Relaxed structures from a DFT study of an adlayer of atomic I on Ni/Si-terminated NiSi(010) (axes b < a < c)

They can include metastable forms and reference structures, such as a clean host or a free molecule. Learned potentials proposed many of the starting structures, and made any amorphous part.

A slab (INi40Si40), relaxed in rev-vdW-DF2 with the first 32 atoms held:
81
Lattice="11.2008 0 0 -5.6004 10.3126 0 0 0 22.5" pbc="T T F"
Ni 1.742 0.04 6
Ni 7.342 0.04 6
Si -0.473 0.931 6
Si 5.128 0.931 6
Ni 1.058 2.618 6
Ni 6.659 2.618 6
Si 3.273 3.509 6
Si 8.873 3.509 6
Ni 1.742 5.196 6
Ni 7.343 5.196 6
Si -0.473 6.087 6
Si 5.128 6.087 6
Ni 1.058 7.774 6
Ni 6.659 7.774 6
Si -2.328 8.666 6
Si 3.273 8.666 6
Si 2.328 1.647 7.682
Si 7.928 1.647 7.682
Ni -1.058 2.538 7.682
Ni 4.542 2.538 7.682
Si 0.473 4.225 7.682
Si 6.073 4.225 7.682
Ni -1.742 5.117 7.682
Ni 3.858 5.117 7.682
Si -3.273 6.803 7.682
Si 2.328 6.803 7.682
Ni -1.058 7.695 7.682
Ni 4.542 7.695 7.682
Si 0.473 9.382 7.682
Si 6.073 9.382 7.682
Ni -1.742 10.273 7.682
Ni 3.858 10.273 7.682
Si -0.468 0.941 9.34
Ni 1.055 2.624 9.329
Ni 6.648 2.629 9.347
Si 3.26 3.525 9.34
Si 8.861 3.516 9.344
Si -0.461 6.083 9.343
Ni 1.053 7.785 9.347
Si -2.332 8.678 9.344
Si 3.251 8.671 9.347
Ni 1.749 0.047 9.372
Ni 7.337 0.048 9.364
Si 5.132 0.919 9.362
Ni 1.742 5.216 9.382
Ni 7.351 5.208 9.357
Si 5.138 6.1 9.355
Ni 6.667 7.79 9.398
Si 2.342 1.649 11.031
Si 7.919 1.662 11.032
Ni -1.09 2.535 11.019
Ni 4.528 2.549 10.994
Si 0.492 4.146 11.017
Si 6.055 4.226 11.025
Ni -1.715 5.106 11.041
Ni 3.87 5.133 11.025
Ni -1.062 7.684 10.998
Ni 4.507 7.71 11.024
Si 6.02 9.413 11.027
Ni 3.853 10.298 11.004
Si -3.236 6.782 11.056
Si 2.319 6.841 11.082
Si 0.479 9.354 11.06
Ni -1.71 10.271 11.079
Ni 1.782 5.183 12.535
Si -0.293 6.021 12.548
Ni 6.643 7.822 12.517
Ni 1.7 0.092 12.56
Ni 7.343 0.102 12.573
Ni 1.071 2.623 12.598
Ni 6.655 2.676 12.584
Ni 7.331 5.218 12.573
Si -2.44 8.681 12.643
Si -0.44 0.913 12.7
Si 5.203 0.967 12.659
Si 3.227 3.443 12.687
Si 8.795 3.478 12.683
Si 5.208 6.073 12.652
Ni 1.062 7.838 12.708
Si 3.222 8.697 12.68
I -0.821 8.136 14.731

A slab (INi40Si40), relaxed in rev-vdW-DF2 with the first 32 atoms held:
81
Lattice="11.2008 0 0 -5.6004 10.3126 0 0 0 22.5" pbc="T T F"
Ni 1.742 0.04 6
Ni 7.342 0.04 6
Si -0.473 0.931 6
Si 5.128 0.931 6
Ni 1.058 2.618 6
Ni 6.659 2.618 6
Si 3.273 3.509 6
Si 8.873 3.509 6
Ni 1.742 5.196 6
Ni 7.343 5.196 6
Si -0.473 6.087 6
Si 5.128 6.087 6
Ni 1.058 7.774 6
Ni 6.659 7.774 6
Si -2.328 8.666 6
Si 3.273 8.666 6
Si 2.328 1.647 7.682
Si 7.928 1.647 7.682
Ni -1.058 2.538 7.682
Ni 4.542 2.538 7.682
Si 0.473 4.225 7.682
Si 6.073 4.225 7.682
Ni -1.742 5.117 7.682
Ni 3.858 5.117 7.682
Si -3.273 6.803 7.682
Si 2.328 6.803 7.682
Ni -1.058 7.695 7.682
Ni 4.542 7.695 7.682
Si 0.473 9.382 7.682
Si 6.073 9.382 7.682
Ni -1.742 10.273 7.682
Ni 3.858 10.273 7.682
Ni 7.344 0.055 9.348
Si 3.245 3.526 9.33
Si 5.157 6.082 9.324
Ni 1.05 7.792 9.344
Ni 6.67 7.788 9.341
Si 3.246 8.684 9.329
Ni 1.747 0.05 9.366
Si -0.479 0.944 9.361
Si 5.139 0.919 9.359
Ni 1.052 2.627 9.363
Ni 6.661 2.621 9.381
Si 8.87 3.513 9.356
Ni 1.732 5.219 9.372
Ni 7.356 5.203 9.35
Si -0.471 6.104 9.353
Si -2.323 8.678 9.358
Ni 4.54 7.692 10.927
Si 2.354 1.64 11.042
Ni -1.09 2.546 11.048
Ni 4.529 2.571 10.975
Si 0.463 4.21 11.047
Si 6.056 4.253 11.024
Ni -1.727 5.134 11.035
Ni 3.869 5.144 11.002
Si -3.285 6.794 11.044
Ni -1.071 7.696 11.049
Si 6.052 9.379 11.02
Ni 3.855 10.275 11.041
Si 7.915 1.611 11.084
Si 2.321 6.842 11.06
Si 0.513 9.343 11.064
Ni -1.702 10.263 11.077
Ni 1.72 0.072 12.561
Si 5.219 0.969 12.618
Ni 1.077 2.646 12.576
Ni 6.637 2.683 12.566
Ni 1.762 5.226 12.566
Ni 7.301 5.246 12.593
Si -0.352 6.077 12.64
Ni 6.606 7.809 12.573
Si -2.466 8.637 12.647
Ni 7.375 0.028 12.689
Si -0.395 0.917 12.665
Si 3.213 3.493 12.653
Si 8.769 3.518 12.664
Si 5.147 6.077 12.679
Ni 1.131 7.814 12.74
Si 3.332 8.596 12.663
I 0.582 9.325 14.83

A slab (INi40Si40), relaxed in rev-vdW-DF2 with the first 32 atoms held:
81
Lattice="11.2008 0 0 -5.6004 10.3126 0 0 0 22.5" pbc="T T F"
Ni 1.742 0.04 6
Ni 7.342 0.04 6
Si -0.473 0.931 6
Si 5.128 0.931 6
Ni 1.058 2.618 6
Ni 6.659 2.618 6
Si 3.273 3.509 6
Si 8.873 3.509 6
Ni 1.742 5.196 6
Ni 7.343 5.196 6
Si -0.473 6.087 6
Si 5.128 6.087 6
Ni 1.058 7.774 6
Ni 6.659 7.774 6
Si -2.328 8.666 6
Si 3.273 8.666 6
Si 2.328 1.647 7.682
Si 7.928 1.647 7.682
Ni -1.058 2.538 7.682
Ni 4.542 2.538 7.682
Si 0.473 4.225 7.682
Si 6.073 4.225 7.682
Ni -1.742 5.117 7.682
Ni 3.858 5.117 7.682
Si -3.273 6.803 7.682
Si 2.328 6.803 7.682
Ni -1.058 7.695 7.682
Ni 4.542 7.695 7.682
Si 0.473 9.382 7.682
Si 6.073 9.382 7.682
Ni -1.742 10.273 7.682
Ni 3.858 10.273 7.682
Ni 1.735 0.051 9.339
Ni 7.353 0.053 9.345
Si 5.158 0.949 9.329
Ni 6.662 2.635 9.348
Si -0.442 6.105 9.331
Ni 6.649 7.786 9.346
Si -2.353 8.66 9.327
Si -0.477 0.947 9.359
Ni 1.056 2.631 9.367
Si 3.283 3.521 9.362
Si 8.868 3.495 9.363
Ni 1.752 5.201 9.364
Ni 7.347 5.195 9.378
Si 5.137 6.091 9.353
Ni 1.072 7.801 9.376
Si 3.275 8.682 9.354
Ni -1.738 10.272 10.932
Si 2.349 1.641 11.021
Ni 4.549 2.539 11.038
Si 0.447 4.214 11.044
Ni 3.896 5.128 11.047
Ni -1.727 5.153 10.975
Si -3.26 6.832 11.025
Si 2.341 6.789 11.049
Ni -1.069 7.717 11.007
Ni 4.53 7.707 11.029
Si 6.086 9.371 11.038
Si 7.887 1.61 11.068
Ni -1.098 2.526 11.085
Si 6.089 4.192 11.079
Si 0.477 9.418 11.061
Ni 3.873 10.277 11.051
Ni 1.792 0.068 12.573
Si -0.334 0.899 12.647
Ni 1.083 2.646 12.561
Si 8.775 3.548 12.618
Ni 1.725 5.221 12.575
Ni 7.359 5.263 12.567
Ni 1.041 7.806 12.566
Ni 6.696 7.827 12.593
Si 3.16 8.649 12.645
Ni 7.274 0.075 12.736
Si 5.076 0.866 12.658
Ni 6.622 2.615 12.692
Si 3.194 3.493 12.658
Si -0.412 6.073 12.652
Si 5.226 6.101 12.67
Si -2.352 8.646 12.686
I 7.81 1.592 14.827

A slab (I2Ni40Si40), relaxed in rev-vdW-DF2 with the first 32 atoms held:
82
Lattice="11.2008 0 0 -5.6004 10.3126 0 0 0 22.5" pbc="T T F"
Ni 1.742 0.04 6
Ni 7.342 0.04 6
Si -0.473 0.931 6
Si 5.128 0.931 6
Ni 1.058 2.618 6
Ni 6.659 2.618 6
Si 3.273 3.509 6
Si 8.873 3.509 6
Ni 1.742 5.196 6
Ni 7.343 5.196 6
Si -0.473 6.087 6
Si 5.128 6.087 6
Ni 1.058 7.774 6
Ni 6.659 7.774 6
Si -2.328 8.666 6
Si 3.273 8.666 6
Si 2.328 1.647 7.682
Si 7.928 1.647 7.682
Ni -1.058 2.538 7.682
Ni 4.542 2.538 7.682
Si 0.473 4.225 7.682
Si 6.073 4.225 7.682
Ni -1.742 5.117 7.682
Ni 3.858 5.117 7.682
Si -3.273 6.803 7.682
Si 2.328 6.803 7.682
Ni -1.058 7.695 7.682
Ni 4.542 7.695 7.682
Si 0.473 9.382 7.682
Si 6.073 9.382 7.682
Ni -1.742 10.273 7.682
Ni 3.858 10.273 7.682
Ni 1.044 2.619 9.322
Ni 6.644 2.619 9.322
Si 3.252 3.522 9.332
Si 8.852 3.523 9.332
Si -0.463 6.089 9.347
Si 5.138 6.089 9.347
Si -2.34 8.681 9.345
Si 3.26 8.681 9.345
Ni 1.741 0.044 9.381
Ni 7.341 0.044 9.381
Si -0.478 0.917 9.358
Si 5.122 0.917 9.358
Ni 1.745 5.221 9.379
Ni 7.346 5.221 9.379
Ni 1.061 7.788 9.376
Ni 6.662 7.788 9.376
Si 2.327 1.665 11.023
Si 7.928 1.665 11.022
Ni -1.086 2.541 10.986
Ni 4.514 2.541 10.987
Si 0.481 4.159 11.001
Si 6.081 4.159 11.001
Ni -1.728 5.113 11.035
Ni 3.873 5.113 11.034
Ni -1.08 7.69 11.005
Ni 4.521 7.69 11.005
Si 0.435 9.386 11.048
Si 6.036 9.386 11.048
Si -3.261 6.821 11.093
Si 2.34 6.821 11.093
Ni -1.73 10.285 11.078
Ni 3.87 10.285 11.077
Ni 1.767 5.176 12.536
Ni 7.367 5.176 12.536
Ni 1.706 0.118 12.557
Ni 7.307 0.117 12.557
Ni 1.073 2.655 12.598
Ni 6.673 2.654 12.598
Si -0.312 6.017 12.55
Si 5.288 6.016 12.55
Ni 1.032 7.844 12.647
Ni 6.632 7.843 12.648
Si -0.43 0.977 12.691
Si 5.171 0.977 12.691
Si 3.233 3.438 12.7
Si 8.834 3.438 12.7
Si -2.43 8.707 12.656
Si 3.171 8.706 12.656
I -0.841 8.128 14.745
I 4.759 8.127 14.746

A slab (I2Ni40Si40), relaxed in rev-vdW-DF2 with the first 32 atoms held:
82
Lattice="11.2008 0 0 -5.6004 10.3126 0 0 0 22.5" pbc="T T F"
Ni 1.742 0.04 6
Ni 7.342 0.04 6
Si -0.473 0.931 6
Si 5.128 0.931 6
Ni 1.058 2.618 6
Ni 6.659 2.618 6
Si 3.273 3.509 6
Si 8.873 3.509 6
Ni 1.742 5.196 6
Ni 7.343 5.196 6
Si -0.473 6.087 6
Si 5.128 6.087 6
Ni 1.058 7.774 6
Ni 6.659 7.774 6
Si -2.328 8.666 6
Si 3.273 8.666 6
Si 2.328 1.647 7.682
Si 7.928 1.647 7.682
Ni -1.058 2.538 7.682
Ni 4.542 2.538 7.682
Si 0.473 4.225 7.682
Si 6.073 4.225 7.682
Ni -1.742 5.117 7.682
Ni 3.858 5.117 7.682
Si -3.273 6.803 7.682
Si 2.328 6.803 7.682
Ni -1.058 7.695 7.682
Ni 4.542 7.695 7.682
Si 0.473 9.382 7.682
Si 6.073 9.382 7.682
Ni -1.742 10.273 7.682
Ni 3.858 10.273 7.682
Si -0.467 0.936 9.336
Ni 1.052 2.624 9.326
Si 3.247 3.52 9.336
Si 8.867 3.519 9.341
Si 5.137 6.099 9.338
Ni 1.042 7.784 9.34
Si -2.331 8.686 9.34
Si 3.242 8.67 9.334
Ni 7.338 0.05 9.365
Ni 1.749 0.059 9.397
Si 5.13 0.92 9.369
Ni 6.657 2.631 9.386
Ni 1.731 5.213 9.386
Ni 7.356 5.204 9.366
Si -0.47 6.068 9.354
Ni 6.668 7.782 9.367
Si 7.944 1.644 11.044
Ni -1.082 2.524 11.011
Ni 4.518 2.553 10.993
Si 0.513 4.122 11.046
Si 6.013 4.264 11.009
Ni 3.851 5.144 10.991
Si -3.236 6.782 11.042
Ni -1.064 7.688 10.991
Ni 4.497 7.697 11.003
Si 6.042 9.343 10.993
Ni 3.859 10.276 11.009
Si 2.33 1.695 11.072
Ni -1.703 5.098 11.088
Si 2.312 6.857 11.064
Si 0.471 9.357 11.054
Ni -1.714 10.28 11.092
Ni 1.734 0.054 12.507
Ni 6.643 2.694 12.524
Ni 1.803 5.212 12.531
Si -0.271 6.062 12.522
Ni 6.639 7.791 12.526
Ni 7.347 0.085 12.571
Si -0.346 0.864 12.568
Ni 7.281 5.246 12.557
Si -2.429 8.644 12.643
Si 5.217 0.967 12.659
Ni 1.078 2.654 12.725
Si 3.269 3.489 12.701
Si 8.762 3.533 12.663
Si 5.141 6.068 12.697
Ni 1.077 7.852 12.707
Si 3.241 8.673 12.696
I -0.82 8.091 14.747
I -0.806 3.056 14.758

A slab (I2Ni40Si40), relaxed in rev-vdW-DF2 with the first 32 atoms held:
82
Lattice="11.2008 0 0 -5.6004 10.3126 0 0 0 22.5" pbc="T T F"
Ni 1.742 0.04 6
Ni 7.342 0.04 6
Si -0.473 0.931 6
Si 5.128 0.931 6
Ni 1.058 2.618 6
Ni 6.659 2.618 6
Si 3.273 3.509 6
Si 8.873 3.509 6
Ni 1.742 5.196 6
Ni 7.343 5.196 6
Si -0.473 6.087 6
Si 5.128 6.087 6
Ni 1.058 7.774 6
Ni 6.659 7.774 6
Si -2.328 8.666 6
Si 3.273 8.666 6
Si 2.328 1.647 7.682
Si 7.928 1.647 7.682
Ni -1.058 2.538 7.682
Ni 4.542 2.538 7.682
Si 0.473 4.225 7.682
Si 6.073 4.225 7.682
Ni -1.742 5.117 7.682
Ni 3.858 5.117 7.682
Si -3.273 6.803 7.682
Si 2.328 6.803 7.682
Ni -1.058 7.695 7.682
Ni 4.542 7.695 7.682
Si 0.473 9.382 7.682
Si 6.073 9.382 7.682
Ni -1.742 10.273 7.682
Ni 3.858 10.273 7.682
Ni 7.326 0.049 9.345
Si -0.441 0.953 9.315
Ni 1.06 2.632 9.328
Si -0.465 6.076 9.347
Si 5.162 6.109 9.333
Ni 1.044 7.78 9.339
Si -2.325 8.681 9.345
Si 3.231 8.654 9.319
Ni 1.76 0.052 9.351
Si 5.121 0.928 9.363
Ni 6.645 2.63 9.357
Si 3.263 3.501 9.357
Si 8.88 3.523 9.357
Ni 1.739 5.204 9.409
Ni 7.355 5.205 9.368
Ni 6.682 7.804 9.41
Ni 3.846 10.284 10.892
Si 7.936 1.657 11.005
Ni -1.07 2.525 11.038
Si 6.036 4.218 11.029
Ni 3.868 5.163 10.973
Ni -1.06 7.691 10.999
Ni 4.52 7.728 10.997
Si 6.044 9.446 11.041
Si 2.291 1.608 11.063
Ni 4.506 2.522 11.06
Si 0.513 4.113 11.068
Ni -1.702 5.109 11.066
Si -3.231 6.786 11.07
Si 2.332 6.877 11.065
Si 0.498 9.347 11.055
Ni -1.714 10.26 11.082
Ni 1.799 5.227 12.523
Si -0.274 6.062 12.542
Ni 6.632 7.826 12.519
Ni 7.407 0.091 12.556
Si 5.267 0.921 12.635
Ni 6.67 2.656 12.557
Si 3.207 3.515 12.626
Ni 7.319 5.211 12.563
Si 5.197 6.082 12.634
Ni 1.628 0.083 12.719
Si 10.632 0.852 12.673
Ni 1.039 2.585 12.712
Si 8.787 3.475 12.675
Ni 1.106 7.858 12.71
Si -2.454 8.7 12.657
Si 3.298 8.703 12.696
I -0.817 8.206 14.732
I 2.253 1.498 14.826

A slab (I2Ni40Si40), relaxed in rev-vdW-DF2 with the first 32 atoms held:
82
Lattice="11.2008 0 0 -5.6004 10.3126 0 0 0 22.5" pbc="T T F"
Ni 1.742 0.04 6
Ni 7.342 0.04 6
Si -0.473 0.931 6
Si 5.128 0.931 6
Ni 1.058 2.618 6
Ni 6.659 2.618 6
Si 3.273 3.509 6
Si 8.873 3.509 6
Ni 1.742 5.196 6
Ni 7.343 5.196 6
Si -0.473 6.087 6
Si 5.128 6.087 6
Ni 1.058 7.774 6
Ni 6.659 7.774 6
Si -2.328 8.666 6
Si 3.273 8.666 6
Si 2.328 1.647 7.682
Si 7.928 1.647 7.682
Ni -1.058 2.538 7.682
Ni 4.542 2.538 7.682
Si 0.473 4.225 7.682
Si 6.073 4.225 7.682
Ni -1.742 5.117 7.682
Ni 3.858 5.117 7.682
Si -3.273 6.803 7.682
Si 2.328 6.803 7.682
Ni -1.058 7.695 7.682
Ni 4.542 7.695 7.682
Si 0.473 9.382 7.682
Si 6.073 9.382 7.682
Ni -1.742 10.273 7.682
Ni 3.858 10.273 7.682
Ni 7.343 0.051 9.33
Si 3.241 3.529 9.331
Si 8.868 3.498 9.349
Ni 7.36 5.199 9.342
Si -0.473 6.103 9.344
Si 5.175 6.075 9.316
Ni 1.042 7.791 9.348
Ni 6.678 7.787 9.345
Si 3.243 8.688 9.314
Ni 1.758 0.05 9.358
Si -0.478 0.946 9.357
Si 5.14 0.923 9.355
Ni 1.048 2.629 9.368
Ni 6.664 2.63 9.408
Ni 1.721 5.222 9.408
Si -2.318 8.663 9.364
Ni 4.555 7.702 10.887
Si 2.368 1.646 11.03
Ni 4.535 2.582 10.971
Ni -1.736 5.115 11.003
Ni 3.879 5.154 10.989
Si 2.354 6.87 11.039
Si 6.059 9.393 11.002
Ni 3.869 10.264 11.041
Si 7.885 1.535 11.074
Ni -1.097 2.527 11.063
Si 0.43 4.205 11.065
Si 6.067 4.296 11.066
Si -3.298 6.769 11.057
Ni -1.084 7.678 11.081
Si 0.508 9.342 11.063
Ni -1.704 10.261 11.057
Ni 1.728 0.081 12.55
Ni 6.599 2.647 12.528
Si 8.675 3.481 12.543
Ni 1.766 5.244 12.514
Si 5.185 0.94 12.63
Ni 1.084 2.639 12.563
Si 3.209 3.505 12.636
Ni 6.591 7.831 12.552
Si -2.467 8.657 12.633
Si -0.387 0.903 12.677
Ni 7.293 5.276 12.711
Si -0.346 6.122 12.658
Si 5.101 6.127 12.687
Ni 1.174 7.816 12.72
Si 3.373 8.587 12.674
Ni 1.754 10.311 12.714
I -1.987 5.677 14.73
I 0.532 9.21 14.825

A slab (I3Ni40Si40), relaxed in rev-vdW-DF2 with the first 32 atoms held:
83
Lattice="11.2008 0 0 -5.6004 10.3126 0 0 0 22.5" pbc="T T F"
Ni 1.742 0.04 6
Ni 7.342 0.04 6
Si -0.473 0.931 6
Si 5.128 0.931 6
Ni 1.058 2.618 6
Ni 6.659 2.618 6
Si 3.273 3.509 6
Si 8.873 3.509 6
Ni 1.742 5.196 6
Ni 7.343 5.196 6
Si -0.473 6.087 6
Si 5.128 6.087 6
Ni 1.058 7.774 6
Ni 6.659 7.774 6
Si -2.328 8.666 6
Si 3.273 8.666 6
Si 2.328 1.647 7.682
Si 7.928 1.647 7.682
Ni -1.058 2.538 7.682
Ni 4.542 2.538 7.682
Si 0.473 4.225 7.682
Si 6.073 4.225 7.682
Ni -1.742 5.117 7.682
Ni 3.858 5.117 7.682
Si -3.273 6.803 7.682
Si 2.328 6.803 7.682
Ni -1.058 7.695 7.682
Ni 4.542 7.695 7.682
Si 0.473 9.382 7.682
Si 6.073 9.382 7.682
Ni -1.742 10.273 7.682
Ni 3.858 10.273 7.682
Si -0.463 0.945 9.334
Si 3.263 3.53 9.343
Si 8.86 3.518 9.343
Ni 1.037 7.776 9.321
Si -2.339 8.683 9.333
Si 3.232 8.675 9.319
Ni 1.756 0.064 9.387
Ni 7.33 0.062 9.386
Si 5.126 0.917 9.361
Ni 1.062 2.628 9.353
Ni 6.65 2.631 9.367
Ni 1.738 5.209 9.407
Ni 7.347 5.199 9.376
Si -0.479 6.07 9.354
Si 5.127 6.069 9.358
Ni 6.655 7.777 9.356
Ni -1.096 2.526 11.019
Ni 4.528 2.535 11.002
Si 0.46 4.155 11.027
Si 6.031 4.235 11.042
Si -3.257 6.797 11.031
Ni -1.083 7.688 10.994
Ni 4.512 7.7 10.962
Si 0.5 9.289 11.038
Si 6.032 9.361 10.972
Ni 3.85 10.279 10.982
Si 2.342 1.668 11.081
Si 7.928 1.683 11.074
Ni -1.727 5.113 11.084
Ni 3.872 5.132 11.078
Si 2.331 6.865 11.05
Ni -1.712 10.265 11.098
Ni 1.711 0.05 12.514
Ni 7.4 0.041 12.531
Si 5.323 0.903 12.539
Ni 1.758 5.236 12.503
Si -0.307 6.084 12.536
Ni 6.639 7.828 12.526
Si -0.381 0.848 12.576
Ni 7.292 5.271 12.56
Ni 1.032 2.656 12.663
Ni 6.653 2.711 12.651
Si 3.189 3.507 12.656
Si 8.785 3.558 12.681
Si 5.156 6.139 12.701
Ni 1.109 7.835 12.716
Si 3.297 8.63 12.71
Si -2.428 8.653 12.656
I 4.742 2.906 14.771
I -0.823 3.077 14.783
I -0.836 8.086 14.774

A slab (I3Ni40Si40), relaxed in rev-vdW-DF2 with the first 32 atoms held:
83
Lattice="11.2008 0 0 -5.6004 10.3126 0 0 0 22.5" pbc="T T F"
Ni 1.742 0.04 6
Ni 7.342 0.04 6
Si -0.473 0.931 6
Si 5.128 0.931 6
Ni 1.058 2.618 6
Ni 6.659 2.618 6
Si 3.273 3.509 6
Si 8.873 3.509 6
Ni 1.742 5.196 6
Ni 7.343 5.196 6
Si -0.473 6.087 6
Si 5.128 6.087 6
Ni 1.058 7.774 6
Ni 6.659 7.774 6
Si -2.328 8.666 6
Si 3.273 8.666 6
Si 2.328 1.647 7.682
Si 7.928 1.647 7.682
Ni -1.058 2.538 7.682
Ni 4.542 2.538 7.682
Si 0.473 4.225 7.682
Si 6.073 4.225 7.682
Ni -1.742 5.117 7.682
Ni 3.858 5.117 7.682
Si -3.273 6.803 7.682
Si 2.328 6.803 7.682
Ni -1.058 7.695 7.682
Ni 4.542 7.695 7.682
Si 0.473 9.382 7.682
Si 6.073 9.382 7.682
Ni -1.742 10.273 7.682
Ni 3.858 10.273 7.682
Si 5.139 0.916 9.346
Si 3.252 3.535 9.332
Si 5.165 6.048 9.332
Si -0.483 6.105 9.345
Ni 1.039 7.785 9.33
Ni 6.67 7.782 9.334
Si 3.231 8.698 9.298
Ni 1.759 0.052 9.351
Ni 7.337 0.066 9.353
Si -0.484 0.956 9.366
Ni 1.06 2.631 9.411
Ni 6.66 2.626 9.383
Si 8.86 3.5 9.351
Ni 1.728 5.218 9.419
Ni 7.352 5.195 9.351
Si -2.322 8.66 9.358
Ni 4.559 7.707 10.84
Si 2.395 1.624 11.039
Ni 4.554 2.557 10.97
Si 0.393 4.233 11.05
Ni -1.758 5.129 11.008
Si 2.366 6.867 11.027
Si 6.046 9.407 10.981
Ni 3.852 10.275 11.043
Si 7.865 1.583 11.115
Ni -1.123 2.535 11.078
Si 6.077 4.267 11.082
Ni 3.894 5.138 11.059
Si -3.312 6.789 11.051
Ni -1.1 7.678 11.086
Si 0.543 9.266 11.053
Ni -1.699 10.241 11.061
Ni 1.713 0.077 12.546
Si 5.315 0.87 12.503
Ni 1.063 2.643 12.5
Ni 1.739 5.254 12.503
Ni 6.585 7.866 12.546
Si 3.172 3.518 12.61
Si 8.689 3.529 12.575
Si -0.399 0.899 12.679
Ni 6.601 2.683 12.689
Ni 7.282 5.308 12.692
Si -0.36 6.13 12.66
Si 5.088 6.202 12.687
Ni 1.203 7.789 12.738
Si 3.426 8.538 12.678
Si -2.468 8.663 12.654
Ni 1.81 10.269 12.694
I 4.79 3.025 14.727
I -1.977 5.623 14.753
I 0.56 9.215 14.82

A slab (I3Ni40Si40), relaxed in rev-vdW-DF2 with the first 32 atoms held:
83
Lattice="11.2008 0 0 -5.6004 10.3126 0 0 0 22.5" pbc="T T F"
Ni 1.742 0.04 6
Ni 7.342 0.04 6
Si -0.473 0.931 6
Si 5.128 0.931 6
Ni 1.058 2.618 6
Ni 6.659 2.618 6
Si 3.273 3.509 6
Si 8.873 3.509 6
Ni 1.742 5.196 6
Ni 7.343 5.196 6
Si -0.473 6.087 6
Si 5.128 6.087 6
Ni 1.058 7.774 6
Ni 6.659 7.774 6
Si -2.328 8.666 6
Si 3.273 8.666 6
Si 2.328 1.647 7.682
Si 7.928 1.647 7.682
Ni -1.058 2.538 7.682
Ni 4.542 2.538 7.682
Si 0.473 4.225 7.682
Si 6.073 4.225 7.682
Ni -1.742 5.117 7.682
Ni 3.858 5.117 7.682
Si -3.273 6.803 7.682
Si 2.328 6.803 7.682
Ni -1.058 7.695 7.682
Ni 4.542 7.695 7.682
Si 0.473 9.382 7.682
Si 6.073 9.382 7.682
Ni -1.742 10.273 7.682
Ni 3.858 10.273 7.682
Ni 7.34 0.044 9.344
Si -0.447 0.958 9.309
Ni 1.057 2.642 9.34
Si 3.254 3.515 9.338
Si 5.125 6.104 9.347
Si 3.242 8.633 9.339
Si -2.32 8.688 9.34
Ni 1.759 0.053 9.365
Si 5.127 0.924 9.364
Ni 6.651 2.634 9.377
Si 8.88 3.529 9.356
Ni 1.737 5.21 9.374
Ni 7.348 5.205 9.405
Si -0.464 6.066 9.36
Ni 1.048 7.779 9.351
Ni 6.664 7.777 9.386
Ni 3.849 10.278 10.898
Si 2.279 1.623 11.049
Si 7.959 1.657 11.005
Ni -1.067 2.519 11.032
Ni 4.502 2.53 11.02
Si 5.995 4.229 11.018
Ni 3.839 5.112 11.007
Si -3.19 6.806 11.029
Ni -1.036 7.712 10.99
Si 0.492 9.388 11.048
Si 6.023 9.366 10.965
Si 0.528 4.155 11.088
Ni -1.677 5.106 11.108
Si 2.32 6.83 11.075
Ni 4.487 7.693 11.067
Ni -1.7 10.289 11.105
Ni 1.69 0.032 12.528
Ni 6.678 2.683 12.518
Ni 7.315 5.241 12.497
Si -0.277 6.124 12.55
Ni 6.664 7.818 12.492
Ni 7.37 0.131 12.564
Si 10.754 0.763 12.616
Si 3.131 3.403 12.608
Si 5.21 6.098 12.629
Si -2.416 8.662 12.634
Si 5.227 0.971 12.697
Ni 1.002 2.588 12.714
Si 8.794 3.525 12.676
Ni 1.8 5.243 12.66
Ni 1.115 7.896 12.668
Si 3.287 8.777 12.704
I -0.778 3.164 14.788
I 3.612 5.612 14.752
I -0.867 7.947 14.762

A slab (I4Ni40Si40), relaxed in rev-vdW-DF2 with the first 32 atoms held:
84
Lattice="11.2008 0 0 -5.6004 10.3126 0 0 0 22.5" pbc="T T F"
Ni 1.742 0.04 6
Ni 7.342 0.04 6
Si -0.473 0.931 6
Si 5.128 0.931 6
Ni 1.058 2.618 6
Ni 6.659 2.618 6
Si 3.273 3.509 6
Si 8.873 3.509 6
Ni 1.742 5.196 6
Ni 7.343 5.196 6
Si -0.473 6.087 6
Si 5.128 6.087 6
Ni 1.058 7.774 6
Ni 6.659 7.774 6
Si -2.328 8.666 6
Si 3.273 8.666 6
Si 2.328 1.647 7.682
Si 7.928 1.647 7.682
Ni -1.058 2.538 7.682
Ni 4.542 2.538 7.682
Si 0.473 4.225 7.682
Si 6.073 4.225 7.682
Ni -1.742 5.117 7.682
Ni 3.858 5.117 7.682
Si -3.273 6.803 7.682
Si 2.328 6.803 7.682
Ni -1.058 7.695 7.682
Ni 4.542 7.695 7.682
Si 0.473 9.382 7.682
Si 6.073 9.382 7.682
Ni -1.742 10.273 7.682
Ni 3.858 10.273 7.682
Ni 1.048 2.623 9.342
Ni 6.648 2.623 9.342
Si 3.257 3.525 9.337
Si 8.857 3.524 9.336
Ni 1.048 7.78 9.342
Ni 6.648 7.779 9.343
Si -2.344 8.681 9.336
Si 3.257 8.681 9.336
Ni 1.742 0.056 9.4
Ni 7.343 0.056 9.4
Si -0.479 0.922 9.355
Si 5.122 0.922 9.356
Ni 1.742 5.212 9.401
Ni 7.343 5.212 9.401
Si -0.479 6.077 9.356
Si 5.122 6.078 9.356
Ni -1.087 2.533 11.006
Ni 4.514 2.533 11.007
Si 0.455 4.168 11.014
Si 6.056 4.168 11.014
Ni -1.086 7.69 11.005
Ni 4.514 7.69 11.006
Si 0.455 9.327 11.013
Si 6.055 9.326 11.013
Si 2.332 1.688 11.059
Si 7.931 1.688 11.06
Ni -1.733 5.119 11.078
Ni 3.867 5.12 11.077
Si -3.267 6.843 11.058
Si 2.333 6.844 11.058
Ni -1.733 10.276 11.076
Ni 3.868 10.277 11.077
Ni 1.743 0.073 12.51
Ni 7.343 0.073 12.511
Ni 1.743 5.23 12.51
Ni 7.344 5.229 12.51
Si -0.328 0.915 12.554
Si 5.272 0.913 12.555
Si -0.328 6.071 12.552
Si 5.273 6.072 12.553
Ni 1.062 2.692 12.662
Ni 6.662 2.691 12.664
Si 3.209 3.518 12.676
Si 8.809 3.517 12.676
Ni 1.062 7.847 12.659
Ni 6.663 7.847 12.659
Si -2.391 8.675 12.675
Si 3.208 8.675 12.675
I -0.847 2.967 14.807
I 4.755 2.971 14.806
I -0.847 8.114 14.804
I 4.753 8.107 14.804
